Relaxed crystal structures

La2SnSb (Cmcm), relaxed in r2SCAN:
{"group": "Cmcm", "cell": {"a": 4.744, "b": 25.328, "c": 4.53}, "sites": [["La", "4c", 0, 0.0636, 0.25], ["La", "4c", 0, 0.3152, 0.25], ["Sn", "4c", 0, 0.4575, 0.25], ["Sb", "4c", 0, 0.188, 0.25]]}

La2SnSb (Cmcm), relaxed in PBEsol:
{"group": "Cmcm", "cell": {"a": 4.693, "b": 24.911, "c": 4.443}, "sites": [["La", "4c", 0, 0.0639, 0.25], ["La", "4c", 0, 0.3157, 0.25], ["Sn", "4c", 0, 0.4579, 0.25], ["Sb", "4c", 0, 0.1885, 0.25]]}

La2InSb (Cmcm), relaxed in r2SCAN:
{"group": "Cmcm", "cell": {"a": 4.738, "b": 25.561, "c": 4.592}, "sites": [["La", "4c", 0, 0.0634, 0.25], ["La", "4c", 0, 0.3148, 0.25], ["In", "4c", 0, 0.4625, 0.25], ["Sb", "4c", 0, 0.1883, 0.25]]}

La2SnTe (Cmcm), relaxed in r2SCAN:
{"group": "Cmcm", "cell": {"a": 4.662, "b": 25.115, "c": 4.565}, "sites": [["La", "4c", 0, 0.0628, 0.25], ["La", "4c", 0, 0.3234, 0.25], ["Sn", "4c", 0, 0.455, 0.25], ["Te", "4c", 0, 0.1915, 0.25]]}
